Relaxed surfaces of V3S4 (P63/m)

Miller indices refer to the conventional cell with roughly a = 9.0 Å, c = 3.2 Å. A slab's termination, or an adsorbate's site, needn't be the most stable one. Unless it was free, the lattice is the bulk crystal's, which may come from another functional.

A (0001) slab (32 S and 24 V atoms), relaxed in PBEsol:
56
Lattice="8.9568 0 0 -4.4784 7.7568 0 0 0 25.743" pbc="T T F"
S 5.763 0.448 7.01
S 1.984 2.542 7.01
S 5.687 4.767 7.01
S 0 5.171 7.2
V 3.714 1.148 7.61
V 6.106 2.643 7.61
V 3.615 3.967 7.61
V 1.09 3.886 8.846
V -1.658 4.87 8.846
V 0.568 6.758 8.846
S -1.015 2.643 8.852
S 2.697 5.556 8.852
S -1.682 7.314 8.852
S 4.478 2.586 9.011
S 6.045 0.394 10.426
S 1.797 2.324 10.426
S 5.592 5.038 10.426
S 0 5.171 10.436
V 3.784 0.914 10.472
V 6.274 2.82 10.472
V 3.378 4.023 10.472
V 1.1 3.818 12.034
V -1.723 4.895 12.034
V 0.622 6.801 12.034
S 4.478 2.586 12.066
S -1.078 2.679 12.099
S 2.697 5.484 12.099
S -1.619 7.351 12.099
S 6.098 0.406 13.644
S 1.781 2.273 13.644
S 5.556 5.078 13.644
V 3.856 0.956 13.709
V 6.201 2.862 13.709
V 3.378 3.939 13.709
S 0 5.171 13.677
S 4.478 2.586 15.307
S -1.114 2.719 15.317
V 1.101 3.734 15.271
V -1.795 4.937 15.271
S 2.681 5.433 15.317
V 0.695 6.843 15.271
S -1.567 7.362 15.317
S 0 5.171 16.732
S 6.16 0.442 16.891
V 3.91 0.999 16.897
S 1.782 2.201 16.891
V 6.136 2.887 16.897
V 3.388 3.871 16.897
S 5.494 5.114 16.891
V 0.863 3.79 18.133
V -1.628 5.114 18.133
V 0.764 6.609 18.133
S 4.478 2.586 18.543
S -1.209 2.989 18.733
S 2.494 5.215 18.733
S -1.285 7.309 18.733

A (30-31) slab (48 S and 36 V atoms), relaxed in PBEsol:
84
Lattice="8.9568 0 0 4.4784 12.3308 0 0 0 27.4727" pbc="T T F"
S 5.669 11.253 7.333
S 7.158 0.364 7.959
S 4.513 8.456 8.07
S 2.997 4.231 8.391
V 12.427 10.628 8.391
V 2.614 0.102 8.608
V 3.969 6.245 8.718
S 4.499 1.468 8.947
S 6.137 5.773 8.873
V 5.062 3.792 9.186
V 6.055 9.941 9.159
S 1.022 1.47 9.306
S 10.706 9.537 9.273
V 10.127 11.735 9.382
S 7.135 2.881 9.95
S 7.915 10.953 10.074
V 7.829 0.692 10.156
S 4.45 10.907 10.328
V 2.764 2.522 10.355
V 3.832 8.629 10.425
S 2.832 6.591 10.593
V 5.113 6.185 10.931
S 6.065 8.299 10.87
V 1.749 0.006 10.979
V 5.545 1.818 11.233
S 4.442 3.919 11.296
S 10.085 3.904 11.286
S 10.737 11.99 11.509
S 7.154 5.387 11.958
S 3.39 1.16 12.091
S 8.971 1.101 12.213
V 7.862 3.212 12.156
V 2.715 5.05 12.5
S 11.835 9.073 12.516
V 12.796 11.178 12.591
S 6.109 10.807 12.869
V 1.748 2.521 13.044
V 5.121 8.73 12.989
S 4.491 6.447 13.234
V 5.619 4.362 13.348
S 10.012 6.397 13.297
S 6.264 2.149 13.43
S 7.171 7.874 14.042
V 7.816 5.661 14.125
S 3.423 3.626 14.175
S 8.945 3.576 14.239
V 2.731 7.502 14.429
V 8.314 1.293 14.484
S 11.805 11.546 14.603
V 5.117 11.175 14.882
S 1.6 0.95 14.957
V 10.721 4.973 14.973
V 5.573 6.811 15.316
S 4.464 8.922 15.26
S 10.045 8.863 15.382
S 6.281 4.636 15.514
S 7.177 10.364 15.964
S 3.35 6.119 16.186
S 8.993 6.104 16.177
V 7.89 8.205 16.239
V 8.322 3.838 16.542
V 11.686 10.017 16.494
S 7.37 1.724 16.603
S 1.646 3.432 16.88
V 0.647 1.394 17.048
V 10.671 7.501 17.118
S 4.507 11.447 17.145
V 5.606 9.331 17.317
S 9.999 11.401 17.399
S 6.3 7.142 17.523
V 7.787 10.618 18.091
S 2.73 0.486 18.2
S 3.457 8.553 18.167
V 7.38 0.082 18.314
V 8.373 6.231 18.286
S 8.936 8.555 18.526
S 7.298 4.25 18.6
V 9.466 3.778 18.755
V 10.821 9.921 18.864
S 10.438 5.792 19.082
V 5.487 11.726 19.081
S 8.922 1.567 19.403
S 6.277 9.659 19.514
S 12.245 11.1 20.139

A (11-20) slab (24 S and 18 V atoms), relaxed in PBEsol:
42
Lattice="3.1951 0 0 0 15.5136 0 0 0 27.9952" pbc="T T F"
S 0.799 10.156 7.167
S 0.799 7.059 8.016
V 2.396 8.732 8.128
S 0.799 3.028 8.337
V 2.396 11.434 8.56
S 0.799 13.042 8.954
V 0.799 5.074 9.192
S 2.396 0.454 10.045
V 2.396 2.985 10.017
S 2.396 9.808 10.128
S 2.396 5.195 10.747
V 0.799 11.432 10.678
V 0.799 14.578 11.007
S 0.799 2.619 11.728
S 2.396 12.903 11.69
V 2.396 0.933 12.308
V 2.396 3.99 12.867
S 0.799 10.426 12.879
S 0.799 15.09 13.257
V 0.799 12.651 13.478
S 0.799 5.495 13.589
S 2.396 2.262 14.406
V 2.396 10.62 14.517
S 2.396 8.181 14.738
V 0.799 3.766 15.128
S 2.396 12.844 15.116
V 0.799 6.824 15.687
S 2.396 5.138 16.267
S 0.799 10.368 16.306
V 2.396 8.692 16.988
S 0.799 2.562 17.248
V 2.396 11.838 17.317
S 0.799 13.463 17.867
V 0.799 4.771 17.978
S 0.799 7.303 17.95
V 2.396 2.683 18.803
S 2.396 10.229 19.041
V 0.799 11.836 19.436
S 2.396 4.729 19.659
V 0.799 14.538 19.867
S 2.396 0.697 19.979
S 2.396 13.115 20.829

A (10-10) slab (16 S and 12 V atoms), relaxed in PBEsol with the first 10 atoms held:
28
Lattice="3.1951 0 0 0 8.9568 0 0 0 28.7291" pbc="T T F"
V 0.799 0.632 11.837
S 0.799 7.339 12.354
S 2.396 1.617 13.176
V 2.396 8.325 13.692
S 2.396 6.265 15.037
S 0.799 0 15.35
S 0.799 3.404 15.448
V 2.396 1.752 15.632
V 0.799 5.598 16.559
V 2.396 7.837 16.727
S 2.396 1.71 7.285
S 0.799 4.462 7.437
S 0.799 7.714 7.682
V 2.396 6.091 8.067
V 0.799 0.994 8.796
V 2.396 3.326 8.899
V 0.799 7.132 9.952
S 2.396 5.456 10.205
S 2.396 8.888 10.183
S 0.799 2.629 10.406
V 0.799 2.721 17.648
S 2.396 1.076 17.843
S 2.396 4.482 17.967
S 0.799 7.158 18.258
V 0.799 5.129 19.7
S 0.799 2.817 20.172
S 2.396 6.167 21.041
V 2.396 3.983 21.265

A (10-11) slab (32 S and 24 V atoms), relaxed in PBEsol:
56
Lattice="8.9568 0 0 4.4784 8.3891 0 0 0 25.8849" pbc="T T F"
S 5.67 5.868 7.154
S 9.012 6.408 7.223
S 2.937 0.594 7.842
S 10.965 3.801 8.074
V 3.625 5.321 8.062
V 9.532 8.349 8.356
V 6.145 4.169 8.519
S 11.663 7.26 8.587
V 7.289 6.656 8.818
S 6.013 1.918 8.937
V 3.756 2.379 8.965
V 10.083 5.714 9.259
S 7.972 4.623 9.663
S 4.462 4.44 9.834
S 5.583 7.389 10.223
S 8.938 7.463 10.267
V 12.337 6.415 10.653
S 2.829 1.741 10.91
V 5.087 1.208 11.038
V 6.258 5.343 11.075
S 10.771 4.845 11.312
S 7.152 0.01 11.578
V 7.21 7.852 11.793
V 3.821 3.579 11.879
S 6.083 3.076 11.998
V 10.06 6.837 12.237
S 4.495 5.743 12.688
S 7.867 5.817 12.667
S 1.089 0.268 13.218
S 4.461 0.342 13.197
V 12.332 7.637 13.648
S 2.874 3.009 13.887
V 5.136 2.506 14.006
V 6.225 6.621 14.092
S 10.761 6.075 14.307
S 7.143 1.24 14.573
V 2.698 0.742 14.809
V 3.87 4.876 14.847
S 6.127 4.343 14.975
V 10.055 8.059 15.232
S 4.497 7.011 15.618
S 7.852 7.084 15.662
S 4.495 1.645 16.051
S 0.985 1.462 16.222
V 7.831 0.371 16.626
V 5.201 3.706 16.92
S 2.944 4.167 16.948
V 6.146 7.818 17.066
S 10.729 7.214 17.298
V 2.812 1.916 17.366
V 3.903 6.125 17.529
V 5.331 0.764 17.822
S 6.949 2.284 17.811
S 6.02 5.491 18.043
S 3.287 0.216 18.731
S 4.423 8.066 18.662

A (21-30) slab (32 S and 24 V atoms), relaxed in PBEsol with the first 22 atoms held:
56
Lattice="3.1951 0 0 0 23.6974 0 0 0 26.0944" pbc="T T F"
V 2.396 15.179 10.912
V 0.799 2.245 11.199
V 0.799 11.241 11.294
S 2.396 6.634 11.537
S 0.799 13.678 11.626
V 2.396 9.071 11.869
V 2.396 18.067 11.964
V 0.799 5.133 12.251
S 2.396 3.385 12.559
S 0.799 19.436 12.906
S 2.396 11.11 12.951
S 0.799 0.739 13.144
S 2.396 16.11 13.188
S 0.799 8.463 13.536
V 2.396 6.716 13.843
V 0.799 17.479 14.131
V 0.799 2.778 14.226
S 2.396 21.868 14.468
S 0.799 5.215 14.558
V 2.396 0.607 14.801
V 2.396 9.603 14.895
V 0.799 20.367 15.183
S 2.396 10.022 6.936
S 0.799 17.973 7.335
S 0.799 1.607 7.538
S 0.799 22.069 7.928
V 2.396 0.027 8.222
V 0.799 10.636 8.391
S 2.396 15.106 8.557
V 0.799 19.831 8.555
V 2.396 17.621 8.979
V 2.396 2.643 9.134
V 0.799 13.643 9.388
S 2.396 11.916 9.539
S 0.799 4.142 9.842
S 2.396 19.655 10.1
S 0.799 9.226 10.196
S 2.396 0.755 10.365
S 0.799 16.934 10.598
S 2.396 18.612 15.497
S 0.799 11.094 15.729
S 2.396 2.622 15.898
S 0.799 15.891 15.994
S 2.396 7.706 16.252
S 0.799 23.63 16.555
V 2.396 21.903 16.706
V 0.799 9.206 16.96
V 0.799 17.925 17.116
V 2.396 15.715 17.539
S 0.799 20.44 17.538
V 2.396 1.212 17.704
V 0.799 11.822 17.872
S 2.396 13.477 18.166
S 2.396 10.242 18.557
S 2.396 17.574 18.759
S 0.799 1.827 19.159

A (12-31) slab (40 S and 30 V atoms), relaxed in PBEsol:
70
Lattice="9.5096 0 0 -2.071 10.806 0 0 0 26.7358" pbc="T T F"
S 5.235 8.618 7.434
S -0.694 9.095 7.933
S 7.227 6.496 8.773
S 8.194 3.515 8.909
S 3.339 10.698 8.895
S 4.691 2.863 9.043
V 1.196 9.743 8.961
V 3.917 8.575 9.112
V 6.708 1.854 9.275
V 6.222 4.471 9.313
V 6.611 8.786 9.281
S 8.562 0.306 9.418
V -0.305 7.504 9.522
S 1.886 7.839 9.98
S 2.304 0.537 10.147
V 4.427 1.018 10.855
S 5.14 8.018 10.865
S -0.3 5.653 11.04
V 5.005 10.307 10.979
S -1.357 8.68 11.056
V 7.751 3.856 11.183
V 7.113 6.583 11.24
V 0.27 0.173 11.433
S 5.64 4.827 11.429
V 0.866 9.469 11.437
S 6.597 1.771 11.466
S 0.153 2.454 11.6
S 3.455 2.581 12.248
S 2.957 10.06 12.188
S 6.205 10.132 12.962
V 5.537 3.061 13.136
V 8.237 1.614 13.211
S 0.76 7.783 13.203
S -0.197 10.759 13.158
V -0.641 5.973 13.313
V -1.354 8.694 13.423
V 1.349 2.247 13.525
S 6.755 6.883 13.532
V 4.049 0.799 13.6
S 7.712 3.907 13.578
S 1.309 4.535 13.774
S 6.13 1.279 14.488
S 4.558 4.607 14.548
S -0.077 1.407 15.136
S 2.989 2.09 15.27
V -0.194 3.688 15.303
V 6.649 5.197 15.299
S 1.875 9.84 15.307
V 0.402 8.083 15.496
V 1.834 0.005 15.553
S -0.637 5.986 15.68
S -1.694 9.014 15.696
V 2.51 4.359 15.757
V 5.159 2.842 15.881
S 2.375 6.649 15.871
S 7.281 3.323 16.588
S 5.629 6.828 16.756
V 7.82 7.163 17.213
S 1.024 3.554 17.318
V 1.293 10.195 17.423
V 2.877 2.007 17.461
V 0.904 5.88 17.454
V 3.598 6.092 17.624
S 4.895 0.998 17.693
S 1.391 0.345 17.827
S 4.176 3.968 17.841
V 6.318 4.923 17.775
S 0.288 8.17 17.963
S 8.208 5.572 18.803
S 2.28 6.048 19.302

A (20-21) slab (40 S and 30 V atoms), relaxed in PBEsol with the first 28 atoms held:
70
Lattice="8.9568 0 0 4.4784 10.05 0 0 0 27.3888" pbc="T T F"
S 10.743 8.356 11.527
V 5.598 0.497 11.792
S 2.861 5.27 12
S 10.031 2.5 12.212
S 4.478 2.576 12.15
V 5.111 4.871 12.329
V 3.846 7.319 12.382
S 7.882 9.69 12.499
S 4.478 9.614 12.561
S 6.096 6.92 12.711
V 7.837 1.642 12.919
S 7.17 3.833 13.184
V 1.752 0.797 13.615
V 2.727 3.374 13.562
S 6.265 0.338 13.993
V 5.598 2.529 14.258
S 11.818 7.301 14.466
S 4.478 4.607 14.616
S 10.031 4.532 14.678
V 5.111 6.902 14.795
V 12.803 9.35 14.848
S 8.957 1.596 15.027
S 3.404 1.671 14.965
S 6.096 8.952 15.177
V 7.837 3.674 15.385
S 7.17 5.865 15.65
V 2.727 5.406 16.028
V 1.752 2.829 16.081
S 5.731 8.516 7.336
S 4.543 5.685 7.588
V 3.522 7.696 8.236
S 11.655 9.796 8.223
V 7.128 9.395 8.843
S 10.756 6.432 8.866
V 6.086 6.86 8.873
S 4.516 0.597 9.441
S 2.977 3.243 9.403
V 10.139 8.559 9.416
S 1.047 0.518 9.806
V 3.84 5.313 9.876
S 7.958 7.642 9.972
V 5.061 2.82 10.072
S 6.072 4.858 10.176
S 4.481 7.564 10.191
V 12.327 9.643 10.45
S 7.151 1.78 10.682
V 2.756 1.356 11.073
V 6.253 8.796 11.148
S 6.263 2.394 16.468
V 5.589 4.581 16.757
S 4.492 6.658 17.034
S 11.851 9.316 16.984
V 8.323 1.368 17.341
S 10.03 6.497 17.302
V 5.133 8.913 17.307
S 3.409 3.693 17.426
S 8.983 3.692 17.445
S 1.645 0.914 17.614
V 7.814 5.704 17.796
S 7.199 7.83 18.331
V 11.855 7.365 18.366
V 10.775 4.764 18.596
S 6.301 4.465 19.025
V 5.466 6.572 18.998
S 7.224 1.242 19.4
V 8.233 3.219 19.415
V 0.472 0.874 19.502
S 4.444 8.638 19.685
S 3.322 5.78 19.944
S 1.345 2.918 20.193
